Relaxed surfaces of Ti8O15 (P-1)

Miller indices refer to the conventional cell with roughly a = 5.5 Å, b = 7.1 Å, c = 13.4 Å, alpha = 100.6°, beta = 96.5°, gamma = 108.5°. A slab's termination, or an adsorbate's site, needn't be the most stable one. Unless it was free, the lattice is the bulk crystal's, which may come from another functional.

A (103) slab (90 O and 48 Ti atoms, net moment 2 μB), relaxed in r2SCAN+U:
138
Lattice="7.1346 0 0 2.776 22.3551 0 0 0 23.9825" pbc="T T F"
O 3.039 19.563 6.155
O 8.927 22.323 6.193
O 4.974 2.677 6.406
O 3.314 15.178 6.548
O 3.821 5.373 6.608
O 2.681 8.085 6.709
O 1.616 10.867 6.866
O 7.965 13.673 6.884
O 6.639 16.25 6.869
O 8.926 17.369 7.038
Ti 8.664 15.397 7.131
O 5.418 18.95 7.164
O 7.671 19.996 7.166
Ti 9.519 20.927 7.189
O 4.24 21.728 7.32
O 3.719 0.368 7.375
Ti 5.544 1.221 7.368
Ti 4.934 15.492 7.408
Ti 7.176 18.11 7.413
O 0.264 2.079 7.533
O 2.521 3.087 7.549
Ti 3.502 18.38 7.455
Ti 4.36 3.894 7.576
Ti 5.969 20.832 7.582
O 1.33 5.782 7.667
Ti 3.166 6.595 7.736
O 7.276 8.479 7.708
Ti 1.995 1.192 7.79
O 6.204 4.782 7.774
Ti 1.93 9.249 7.818
O 6.223 11.17 7.939
Ti 8.047 12.141 7.878
Ti 0.807 3.884 7.979
O 5.021 7.477 7.996
Ti 6.772 6.585 8.135
Ti 4.523 12.142 8.164
Ti 5.561 9.281 8.29
O 3.825 10.165 8.319
O 5.231 13.95 8.284
O 4.305 16.785 8.463
O 2.979 19.498 8.681
O 8.935 22.128 8.739
O 2.642 12.706 8.755
O 4.915 2.477 8.944
O 8.645 15.332 8.946
O 3.651 5.23 9.173
O 2.446 7.928 9.247
O 7.234 17.982 9.182
O 6.003 20.725 9.344
O 8.435 10.598 9.452
O 2.007 1.129 9.565
O 0.874 3.805 9.761
O 6.91 6.564 9.913
O 7.327 13.04 9.858
O 5.935 9.338 10.032
Ti 3.023 11.102 10.145
O 4.872 12.028 10.138
Ti 2.075 13.944 10.26
O 3.779 14.691 10.447
O 6.092 15.741 10.355
Ti 7.942 16.549 10.427
Ti 6.742 11.177 10.478
Ti 5.621 13.891 10.515
O 2.553 17.393 10.581
O 4.828 18.478 10.631
Ti 8.973 22.005 10.586
Ti 4.346 16.636 10.71
Ti 6.644 19.301 10.653
O 8.438 20.107 10.721
O 4.427 0.447 10.832
Ti 4.959 2.323 10.785
O 3.602 21.166 10.761
Ti 5.403 21.994 10.837
O 6.693 1.49 10.9
Ti 3.055 19.32 10.903
O 5.513 4.22 11.038
Ti 3.713 5.036 10.992
Ti 1.386 2.346 11.062
Ti 2.587 7.755 11.093
O 3.236 3.208 11.158
Ti 7.267 5.008 11.239
Ti 6.297 7.837 11.343
O 4.461 6.892 11.367
O 3.388 9.622 11.419
O 2.371 12.422 11.488
O 1.975 5.875 11.608
O 8.41 15.027 11.672
O 7.275 17.791 11.883
O 7.975 8.389 12.02
O 6.037 20.56 12.133
O 2.035 0.928 12.321
O 6.869 11.014 12.284
O 5.636 13.695 12.31
O 4.372 16.461 12.517
O 0.666 3.528 12.554
O 6.687 6.268 12.746
O 3.113 19.152 12.728
O 9.067 21.776 12.807
O 4.979 2.122 13.017
O 5.453 8.713 13.181
Ti 3.697 9.679 13.196
O 4.044 5.017 13.254
Ti 2.529 12.291 13.342
Ti 4.8 6.778 13.362
O 2.996 7.749 13.435
O 4.337 11.419 13.523
Ti 8.476 14.989 13.508
Ti 1.25 6.761 13.631
Ti 7.368 9.635 13.72
O 3.084 14.214 13.704
Ti 7.284 17.704 13.668
O 2.012 10.375 13.82
Ti 6.135 12.312 13.812
O 7.926 13.186 13.849
Ti 4.89 15.007 13.92
O 6.761 15.84 13.906
O 9.017 16.844 13.928
Ti 6.088 20.43 13.9
Ti 5.778 0.54 14.039
Ti 2.106 0.796 14.095
Ti 4.353 3.424 14.069
Ti 3.724 17.695 14.116
O 5.562 18.546 14.084
O 7.816 19.534 14.151
Ti 0.632 3.506 14.344
Ti 2.528 20.347 14.299
O 4.386 21.261 14.325
O 6.642 22.31 14.329
O 0.36 1.529 14.473
O 2.656 2.655 14.617
O 1.326 5.23 14.62
O 7.668 8.039 14.656
O 6.63 10.829 14.822
O 5.952 3.713 14.933
O 5.447 13.562 14.903
O 4.316 16.262 15.078
O 3.127 18.949 15.288
O 9.013 21.7 15.336

A (103) slab with H added as an adsorbate (1 H, 90 O and 48 Ti atoms, net moment 3 μB), relaxed in r2SCAN+U with the first 43 atoms held:
139
Lattice="7.1346 0 0 2.776 22.3551 0 0 0 23.9825" pbc="T T F"
O 3.039 19.563 6.155
O 8.927 22.323 6.193
O 4.974 2.677 6.406
O 3.314 15.178 6.548
O 3.821 5.373 6.608
O 2.681 8.085 6.709
O 1.616 10.867 6.866
O 7.965 13.673 6.884
O 6.639 16.25 6.869
O 8.926 17.369 7.038
Ti 8.664 15.397 7.131
O 5.418 18.95 7.164
O 7.671 19.996 7.166
Ti 9.519 20.927 7.189
O 4.24 21.728 7.32
O 3.719 0.368 7.375
Ti 5.544 1.221 7.368
Ti 4.934 15.492 7.408
Ti 7.176 18.11 7.413
O 0.264 2.079 7.533
O 2.521 3.087 7.549
Ti 3.502 18.38 7.455
Ti 4.36 3.894 7.576
Ti 5.969 20.832 7.582
O 1.33 5.782 7.667
Ti 3.166 6.595 7.736
O 7.276 8.479 7.708
Ti 1.995 1.192 7.79
O 6.204 4.782 7.774
Ti 1.93 9.249 7.818
O 6.223 11.17 7.939
Ti 8.047 12.141 7.878
Ti 0.807 3.884 7.979
O 5.021 7.477 7.996
Ti 6.772 6.585 8.135
Ti 4.523 12.142 8.164
Ti 5.561 9.281 8.29
O 3.825 10.165 8.319
O 5.231 13.95 8.284
O 4.305 16.785 8.463
O 2.979 19.498 8.681
O 8.935 22.128 8.739
O 2.642 12.706 8.755
O 4.911 2.485 8.939
O 8.646 15.324 8.946
O 3.65 5.228 9.176
O 2.446 7.924 9.247
O 7.254 17.987 9.186
O 5.983 20.727 9.348
O 8.437 10.591 9.452
O 2.01 1.148 9.565
O 0.874 3.811 9.765
O 6.909 6.561 9.916
O 7.327 13.031 9.858
O 5.935 9.333 10.033
Ti 3.026 11.099 10.144
O 4.876 12.021 10.139
Ti 2.081 13.943 10.262
O 6.102 15.726 10.365
Ti 7.953 16.542 10.431
Ti 6.745 11.172 10.479
Ti 5.625 13.888 10.519
O 3.788 14.668 10.46
O 2.569 17.32 10.594
O 4.863 18.436 10.642
Ti 8.979 21.999 10.586
Ti 4.352 16.635 10.721
Ti 6.654 19.309 10.662
O 8.403 20.167 10.741
O 4.405 0.474 10.845
Ti 4.949 2.311 10.771
Ti 3.058 19.31 10.785
O 3.585 21.256 10.774
Ti 5.382 21.998 10.839
O 6.678 1.525 10.913
Ti 3.714 5.034 10.991
Ti 1.378 2.351 11.065
O 5.507 4.232 11.057
Ti 2.585 7.752 11.092
O 3.231 3.217 11.188
Ti 7.262 5.007 11.244
Ti 6.295 7.834 11.345
O 4.46 6.891 11.377
O 3.385 9.618 11.423
O 2.371 12.413 11.493
O 1.975 5.873 11.615
O 8.412 15.015 11.683
O 7.301 17.796 11.9
O 7.976 8.377 12.03
O 6.006 20.561 12.156
O 2.028 0.94 12.343
O 6.875 11.008 12.288
O 5.645 13.689 12.321
O 0.656 3.527 12.579
O 4.383 16.46 12.558
O 6.685 6.268 12.753
O 3.136 19.165 12.804
O 9.039 21.812 12.847
O 4.991 2.115 13.046
O 5.456 8.716 13.181
Ti 3.697 9.679 13.199
O 4.033 5.028 13.294
Ti 2.534 12.29 13.341
Ti 4.806 6.791 13.368
O 2.994 7.747 13.449
O 4.341 11.417 13.525
Ti 8.485 14.977 13.515
Ti 1.248 6.769 13.636
Ti 7.37 9.641 13.722
O 3.094 14.206 13.714
Ti 7.306 17.697 13.679
O 2.013 10.373 13.827
Ti 6.136 12.312 13.814
O 7.933 13.18 13.858
Ti 4.902 15.002 13.926
O 6.774 15.844 13.913
Ti 6.076 20.413 13.914
Ti 5.734 0.597 14.009
O 9.031 16.838 13.955
Ti 2.106 0.8 14.105
Ti 4.341 3.444 14.091
Ti 3.743 17.663 14.122
O 5.588 18.54 14.126
O 7.825 19.57 14.164
Ti 2.575 20.223 14.209
Ti 0.633 3.515 14.36
O 4.381 21.281 14.391
O 6.663 22.315 14.355
O 0.344 1.503 14.535
O 2.643 2.665 14.635
O 1.304 5.226 14.641
O 7.665 8.036 14.662
O 6.631 10.825 14.827
O 5.459 13.555 14.912
O 5.928 3.699 14.962
O 4.333 16.246 15.105
O 3.134 18.944 15.319
O 8.993 21.718 15.491
H 9.704 22.044 16.051

A (103) slab with H added as an adsorbate (1 H, 90 O and 48 Ti atoms, net moment 3 μB), relaxed in r2SCAN+U with the first 43 atoms held:
139
Lattice="7.1346 0 0 2.776 22.3551 0 0 0 23.9825" pbc="T T F"
O 3.039 19.563 6.155
O 8.927 22.323 6.193
O 4.974 2.677 6.406
O 3.314 15.178 6.548
O 3.821 5.373 6.608
O 2.681 8.085 6.709
O 1.616 10.867 6.866
O 7.965 13.673 6.884
O 6.639 16.25 6.869
O 8.926 17.369 7.038
Ti 8.664 15.397 7.131
O 5.418 18.95 7.164
O 7.671 19.996 7.166
Ti 9.519 20.927 7.189
O 4.24 21.728 7.32
O 3.719 0.368 7.375
Ti 5.544 1.221 7.368
Ti 4.934 15.492 7.408
Ti 7.176 18.11 7.413
O 0.264 2.079 7.533
O 2.521 3.087 7.549
Ti 3.502 18.38 7.455
Ti 4.36 3.894 7.576
Ti 5.969 20.832 7.582
O 1.33 5.782 7.667
Ti 3.166 6.595 7.736
O 7.276 8.479 7.708
Ti 1.995 1.192 7.79
O 6.204 4.782 7.774
Ti 1.93 9.249 7.818
O 6.223 11.17 7.939
Ti 8.047 12.141 7.878
Ti 0.807 3.884 7.979
O 5.021 7.477 7.996
Ti 6.772 6.585 8.135
Ti 4.523 12.142 8.164
Ti 5.561 9.281 8.29
O 3.825 10.165 8.319
O 5.231 13.95 8.284
O 4.305 16.785 8.463
O 2.979 19.498 8.681
O 8.935 22.128 8.739
O 2.642 12.706 8.755
O 4.91 2.478 8.943
O 8.643 15.345 8.943
O 3.647 5.234 9.174
O 2.444 7.929 9.25
O 7.234 17.991 9.183
O 6.003 20.726 9.345
O 8.431 10.598 9.453
O 2.008 1.127 9.565
O 0.87 3.805 9.761
O 6.91 6.56 9.915
O 7.321 13.043 9.866
O 5.936 9.341 10.032
Ti 3.024 11.1 10.141
O 4.874 12.034 10.142
Ti 2.063 13.939 10.26
O 6.091 15.746 10.361
Ti 7.933 16.552 10.427
Ti 6.741 11.179 10.48
Ti 5.609 13.896 10.516
O 3.787 14.707 10.452
O 2.553 17.402 10.57
O 4.829 18.48 10.619
Ti 8.973 22.015 10.597
Ti 4.338 16.631 10.701
Ti 6.641 19.305 10.656
O 8.441 20.104 10.713
O 3.606 21.161 10.741
O 4.426 0.446 10.832
Ti 4.946 2.332 10.784
Ti 3.056 19.324 10.837
Ti 5.406 21.995 10.837
O 6.686 1.495 10.894
O 5.505 4.226 11.036
Ti 3.708 5.045 10.991
Ti 1.381 2.347 11.059
O 3.225 3.219 11.149
Ti 2.581 7.76 11.096
Ti 7.264 5.003 11.244
Ti 6.293 7.835 11.339
O 4.457 6.9 11.364
O 3.391 9.624 11.422
O 2.375 12.406 11.498
O 1.967 5.878 11.616
O 8.414 15.049 11.687
O 7.274 17.8 11.891
O 7.969 8.398 12.021
O 6.028 20.561 12.14
O 2.029 0.926 12.318
O 6.862 11.021 12.292
O 5.628 13.71 12.323
O 4.37 16.476 12.524
O 0.653 3.508 12.562
O 6.685 6.268 12.746
O 3.12 19.153 12.705
O 9.089 21.773 12.795
O 4.951 2.144 12.976
O 5.455 8.716 13.185
Ti 3.698 9.679 13.198
O 4.035 5.034 13.252
Ti 2.531 12.286 13.34
Ti 4.799 6.787 13.361
O 2.993 7.751 13.433
O 4.339 11.42 13.536
Ti 8.48 14.986 13.509
Ti 1.252 6.74 13.633
Ti 7.376 9.616 13.718
O 3.092 14.211 13.708
Ti 7.282 17.698 13.672
O 2.011 10.372 13.823
Ti 6.147 12.285 13.816
O 7.928 13.184 13.849
Ti 4.905 14.965 13.911
O 6.765 15.846 13.908
O 9.023 16.85 13.939
Ti 6.079 20.442 13.91
Ti 5.759 0.606 13.968
Ti 2.122 0.807 14.094
Ti 4.337 3.437 14.057
Ti 3.75 17.641 14.101
O 5.577 18.545 14.105
O 7.831 19.56 14.148
Ti 2.542 20.261 14.182
O 4.369 21.259 14.342
Ti 0.625 3.48 14.353
O 6.644 22.287 14.352
O 0.386 1.494 14.544
O 2.661 2.651 14.624
O 1.31 5.214 14.628
O 7.671 8.029 14.656
O 6.636 10.819 14.827
O 5.936 3.662 14.936
O 5.458 13.554 14.911
O 4.327 16.247 15.079
O 3.133 18.956 15.246
O 9.023 21.673 15.47
H 9.765 21.994 15.992

A (103) slab with H added as an adsorbate (1 H, 90 O and 48 Ti atoms, net moment 3 μB), relaxed in r2SCAN+U with the first 43 atoms held:
139
Lattice="7.1346 0 0 2.776 22.3551 0 0 0 23.9825" pbc="T T F"
O 3.039 19.563 6.155
O 8.927 22.323 6.193
O 4.974 2.677 6.406
O 3.314 15.178 6.548
O 3.821 5.373 6.608
O 2.681 8.085 6.709
O 1.616 10.867 6.866
O 7.965 13.673 6.884
O 6.639 16.25 6.869
O 8.926 17.369 7.038
Ti 8.664 15.397 7.131
O 5.418 18.95 7.164
O 7.671 19.996 7.166
Ti 9.519 20.927 7.189
O 4.24 21.728 7.32
O 3.719 0.368 7.375
Ti 5.544 1.221 7.368
Ti 4.934 15.492 7.408
Ti 7.176 18.11 7.413
O 0.264 2.079 7.533
O 2.521 3.087 7.549
Ti 3.502 18.38 7.455
Ti 4.36 3.894 7.576
Ti 5.969 20.832 7.582
O 1.33 5.782 7.667
Ti 3.166 6.595 7.736
O 7.276 8.479 7.708
Ti 1.995 1.192 7.79
O 6.204 4.782 7.774
Ti 1.93 9.249 7.818
O 6.223 11.17 7.939
Ti 8.047 12.141 7.878
Ti 0.807 3.884 7.979
O 5.021 7.477 7.996
Ti 6.772 6.585 8.135
Ti 4.523 12.142 8.164
Ti 5.561 9.281 8.29
O 3.825 10.165 8.319
O 5.231 13.95 8.284
O 4.305 16.785 8.463
O 2.979 19.498 8.681
O 8.935 22.128 8.739
O 2.642 12.706 8.755
O 4.912 2.481 8.944
O 8.642 15.34 8.944
O 3.647 5.232 9.174
O 2.446 7.929 9.249
O 7.236 17.982 9.182
O 5.999 20.724 9.345
O 8.429 10.6 9.452
O 2.009 1.133 9.564
O 0.875 3.809 9.762
O 6.913 6.563 9.913
O 7.32 13.041 9.851
O 5.937 9.343 10.032
Ti 3.023 11.102 10.139
O 4.877 12.032 10.14
Ti 2.067 13.954 10.268
O 6.096 15.737 10.345
O 3.79 14.686 10.446
Ti 7.946 16.548 10.423
Ti 6.74 11.183 10.481
Ti 5.619 13.902 10.485
O 2.556 17.383 10.578
O 4.836 18.469 10.628
Ti 8.974 22.007 10.592
Ti 4.341 16.637 10.708
Ti 6.652 19.299 10.654
O 8.43 20.121 10.717
O 4.421 0.455 10.835
Ti 4.953 2.318 10.784
O 3.598 21.188 10.75
Ti 5.398 21.993 10.836
O 6.688 1.504 10.897
Ti 3.059 19.327 10.87
O 5.509 4.228 11.038
Ti 3.715 5.036 10.992
Ti 1.385 2.348 11.062
Ti 2.588 7.763 11.095
O 3.233 3.215 11.162
Ti 7.263 5.006 11.237
Ti 6.296 7.836 11.338
O 4.463 6.895 11.366
O 3.398 9.627 11.417
O 2.371 12.416 11.491
O 1.973 5.883 11.62
O 8.4 15.039 11.683
O 7.275 17.783 11.878
O 7.971 8.409 12.017
O 6.024 20.552 12.132
O 2.034 0.931 12.321
O 6.862 11.026 12.295
O 5.625 13.719 12.329
O 4.373 16.443 12.529
O 0.661 3.53 12.555
O 6.694 6.269 12.746
O 3.113 19.173 12.712
O 9.067 21.789 12.805
O 4.98 2.13 13.018
O 5.462 8.709 13.183
Ti 3.708 9.681 13.195
O 4.041 5.02 13.256
Ti 2.535 12.276 13.337
Ti 4.804 6.777 13.36
O 2.999 7.745 13.428
O 4.343 11.419 13.538
Ti 8.47 15 13.523
Ti 1.268 6.73 13.623
Ti 7.39 9.593 13.715
O 3.097 14.208 13.692
Ti 7.288 17.71 13.669
O 2.015 10.365 13.821
Ti 6.186 12.257 13.824
Ti 4.927 14.888 13.809
O 7.934 13.157 13.863
O 6.741 15.828 13.937
O 9.013 16.811 13.944
Ti 6.081 20.415 13.9
Ti 5.774 0.541 14.044
Ti 3.68 17.748 14.008
Ti 2.114 0.794 14.094
Ti 4.348 3.425 14.07
O 5.586 18.529 14.115
O 7.821 19.543 14.141
Ti 0.62 3.495 14.345
Ti 2.53 20.353 14.308
O 4.389 21.269 14.33
O 6.644 22.308 14.325
O 0.365 1.535 14.481
O 2.668 2.653 14.624
O 1.337 5.222 14.626
O 7.684 8.02 14.653
O 6.642 10.797 14.834
O 5.945 3.717 14.94
O 5.459 13.551 14.895
O 4.314 16.191 15.168
O 3.118 18.954 15.279
O 9.013 21.708 15.345
H 4.923 16.349 15.896

A (103) slab with H added as an adsorbate (1 H, 90 O and 48 Ti atoms, net moment 3 μB), relaxed in r2SCAN+U with the first 43 atoms held:
139
Lattice="7.1346 0 0 2.776 22.3551 0 0 0 23.9825" pbc="T T F"
O 3.039 19.563 6.155
O 8.927 22.323 6.193
O 4.974 2.677 6.406
O 3.314 15.178 6.548
O 3.821 5.373 6.608
O 2.681 8.085 6.709
O 1.616 10.867 6.866
O 7.965 13.673 6.884
O 6.639 16.25 6.869
O 8.926 17.369 7.038
Ti 8.664 15.397 7.131
O 5.418 18.95 7.164
O 7.671 19.996 7.166
Ti 9.519 20.927 7.189
O 4.24 21.728 7.32
O 3.719 0.368 7.375
Ti 5.544 1.221 7.368
Ti 4.934 15.492 7.408
Ti 7.176 18.11 7.413
O 0.264 2.079 7.533
O 2.521 3.087 7.549
Ti 3.502 18.38 7.455
Ti 4.36 3.894 7.576
Ti 5.969 20.832 7.582
O 1.33 5.782 7.667
Ti 3.166 6.595 7.736
O 7.276 8.479 7.708
Ti 1.995 1.192 7.79
O 6.204 4.782 7.774
Ti 1.93 9.249 7.818
O 6.223 11.17 7.939
Ti 8.047 12.141 7.878
Ti 0.807 3.884 7.979
O 5.021 7.477 7.996
Ti 6.772 6.585 8.135
Ti 4.523 12.142 8.164
Ti 5.561 9.281 8.29
O 3.825 10.165 8.319
O 5.231 13.95 8.284
O 4.305 16.785 8.463
O 2.979 19.498 8.681
O 8.935 22.128 8.739
O 2.642 12.706 8.755
O 4.919 2.472 8.947
O 8.668 15.353 8.928
O 3.654 5.218 9.173
O 2.451 7.915 9.249
O 7.233 18.013 9.181
O 6.003 20.747 9.346
O 8.434 10.584 9.457
O 2.009 1.132 9.568
O 0.876 3.799 9.762
O 7.274 13.019 9.847
O 6.912 6.558 9.915
O 5.934 9.329 10.034
Ti 3.018 11.106 10.149
O 4.862 12.034 10.145
Ti 2.01 13.902 10.265
O 6.109 15.756 10.361
Ti 7.942 16.556 10.425
Ti 6.734 11.175 10.476
Ti 5.596 13.909 10.522
O 3.836 14.749 10.466
Ti 4.334 16.599 10.631
O 2.573 17.417 10.59
O 4.832 18.503 10.629
Ti 8.977 21.994 10.568
Ti 6.637 19.315 10.651
O 8.446 20.121 10.738
Ti 4.967 2.322 10.783
O 3.605 21.181 10.77
Ti 5.407 22.002 10.84
O 4.431 0.446 10.85
O 6.696 1.485 10.918
Ti 3.077 19.312 10.9
O 5.517 4.215 11.047
Ti 3.714 5.033 10.991
Ti 1.389 2.345 11.067
Ti 2.598 7.753 11.092
O 3.242 3.199 11.171
Ti 7.272 5.006 11.238
Ti 6.302 7.834 11.342
O 4.467 6.884 11.367
O 3.394 9.614 11.427
O 2.385 12.382 11.541
O 1.98 5.867 11.607
O 8.427 15.063 11.732
O 7.27 17.823 11.907
O 7.983 8.381 12.028
O 6.035 20.576 12.151
O 2.037 0.925 12.341
O 6.862 11.016 12.303
O 5.635 13.721 12.357
O 4.391 16.493 12.528
O 0.667 3.525 12.562
O 6.695 6.263 12.746
O 3.115 19.18 12.753
O 9.079 21.774 12.855
O 4.984 2.116 13.042
O 5.466 8.705 13.181
Ti 3.708 9.68 13.201
O 4.041 5.017 13.264
Ti 4.811 6.782 13.362
O 3.001 7.737 13.44
Ti 2.552 12.278 13.361
Ti 8.491 14.978 13.519
Ti 1.26 6.765 13.63
O 4.358 11.417 13.561
Ti 7.384 9.629 13.717
O 3.118 14.209 13.734
Ti 7.29 17.698 13.672
O 2.019 10.364 13.835
Ti 6.166 12.284 13.818
O 7.945 13.172 13.862
Ti 4.929 14.933 13.914
O 6.785 15.858 13.941
O 9.048 16.881 13.929
Ti 6.079 20.431 13.907
Ti 3.767 17.57 13.976
Ti 5.774 0.578 14.064
Ti 2.112 0.806 14.11
Ti 4.35 3.435 14.079
O 5.569 18.569 14.125
O 7.841 19.556 14.176
Ti 9.616 20.402 14.239
Ti 0.632 3.519 14.35
O 4.388 21.255 14.362
O 6.65 22.321 14.365
O 0.354 1.527 14.497
O 2.654 2.658 14.632
O 1.326 5.225 14.63
O 7.675 8.029 14.66
O 6.652 10.817 14.838
O 5.943 3.713 14.949
O 5.484 13.556 14.935
O 4.336 16.28 15.06
O 9.031 21.697 15.349
O 3.128 18.936 15.375
H 3.66 19.061 16.163

A (103) slab with H added as an adsorbate (1 H, 90 O and 48 Ti atoms, net moment 3 μB), relaxed in r2SCAN+U with the first 43 atoms held:
139
Lattice="7.1346 0 0 2.776 22.3551 0 0 0 23.9825" pbc="T T F"
O 3.039 19.563 6.155
O 8.927 22.323 6.193
O 4.974 2.677 6.406
O 3.314 15.178 6.548
O 3.821 5.373 6.608
O 2.681 8.085 6.709
O 1.616 10.867 6.866
O 7.965 13.673 6.884
O 6.639 16.25 6.869
O 8.926 17.369 7.038
Ti 8.664 15.397 7.131
O 5.418 18.95 7.164
O 7.671 19.996 7.166
Ti 9.519 20.927 7.189
O 4.24 21.728 7.32
O 3.719 0.368 7.375
Ti 5.544 1.221 7.368
Ti 4.934 15.492 7.408
Ti 7.176 18.11 7.413
O 0.264 2.079 7.533
O 2.521 3.087 7.549
Ti 3.502 18.38 7.455
Ti 4.36 3.894 7.576
Ti 5.969 20.832 7.582
O 1.33 5.782 7.667
Ti 3.166 6.595 7.736
O 7.276 8.479 7.708
Ti 1.995 1.192 7.79
O 6.204 4.782 7.774
Ti 1.93 9.249 7.818
O 6.223 11.17 7.939
Ti 8.047 12.141 7.878
Ti 0.807 3.884 7.979
O 5.021 7.477 7.996
Ti 6.772 6.585 8.135
Ti 4.523 12.142 8.164
Ti 5.561 9.281 8.29
O 3.825 10.165 8.319
O 5.231 13.95 8.284
O 4.305 16.785 8.463
O 2.979 19.498 8.681
O 8.935 22.128 8.739
O 2.642 12.706 8.755
O 4.916 2.48 8.947
O 8.666 15.352 8.929
O 3.649 5.23 9.179
O 7.23 18.011 9.181
O 2.45 7.922 9.252
O 6.003 20.743 9.345
O 8.436 10.583 9.453
O 2.01 1.134 9.566
O 0.877 3.81 9.763
O 7.272 13.015 9.833
O 6.915 6.566 9.916
O 5.932 9.331 10.033
Ti 3.019 11.111 10.149
O 4.86 12.033 10.145
Ti 2.007 13.902 10.262
Ti 6.735 11.177 10.443
O 6.107 15.753 10.363
Ti 7.935 16.557 10.424
Ti 5.585 13.918 10.517
O 3.834 14.736 10.463
Ti 4.324 16.61 10.646
O 2.57 17.411 10.587
O 4.831 18.492 10.633
Ti 8.978 21.994 10.583
Ti 6.635 19.314 10.655
O 8.447 20.117 10.73
O 4.43 0.453 10.84
Ti 4.964 2.317 10.786
O 3.607 21.175 10.766
Ti 5.405 21.999 10.84
O 6.694 1.496 10.904
Ti 3.071 19.312 10.904
O 5.514 4.23 11.043
Ti 3.719 5.037 10.996
Ti 1.388 2.348 11.062
Ti 2.593 7.772 11.096
O 3.237 3.217 11.167
Ti 7.268 5.011 11.239
Ti 6.298 7.837 11.341
O 4.466 6.901 11.37
O 3.399 9.629 11.437
O 2.369 12.381 11.547
O 1.976 5.89 11.63
O 8.421 15.06 11.73
O 7.275 17.819 11.907
O 7.972 8.424 12.029
O 6.034 20.575 12.149
O 2.037 0.935 12.327
O 6.854 11.04 12.294
O 5.635 13.693 12.345
O 4.378 16.473 12.528
O 0.665 3.535 12.559
O 3.119 19.156 12.749
O 6.699 6.276 12.751
O 9.071 21.781 12.823
O 4.983 2.132 13.024
O 5.471 8.72 13.191
Ti 3.701 9.691 13.211
O 4.048 5.029 13.263
Ti 4.808 6.789 13.365
O 3.002 7.755 13.442
Ti 2.543 12.28 13.363
Ti 8.478 15.007 13.514
Ti 1.274 6.734 13.625
O 4.35 11.46 13.576
Ti 7.39 9.589 13.72
Ti 6.192 12.233 13.71
O 3.114 14.196 13.718
Ti 7.285 17.717 13.677
O 2.008 10.38 13.843
Ti 4.843 15.098 13.807
O 7.927 13.177 13.894
O 6.757 15.841 13.936
Ti 6.086 20.44 13.911
Ti 5.776 0.553 14.044
O 9.02 16.857 13.955
Ti 2.11 0.805 14.1
Ti 4.352 3.433 14.073
Ti 3.714 17.736 14.12
O 5.56 18.559 14.107
O 7.817 19.548 14.17
Ti 0.625 3.503 14.347
Ti 9.655 20.366 14.309
O 4.386 21.275 14.34
O 6.643 22.324 14.339
O 0.36 1.541 14.482
O 2.66 2.662 14.624
O 1.341 5.229 14.63
O 7.688 8.029 14.663
O 6.642 10.836 14.806
O 5.952 3.724 14.941
O 5.461 13.573 14.999
O 4.325 16.259 15.06
O 3.127 18.965 15.307
O 9.012 21.718 15.348
H 6.025 13.824 15.737
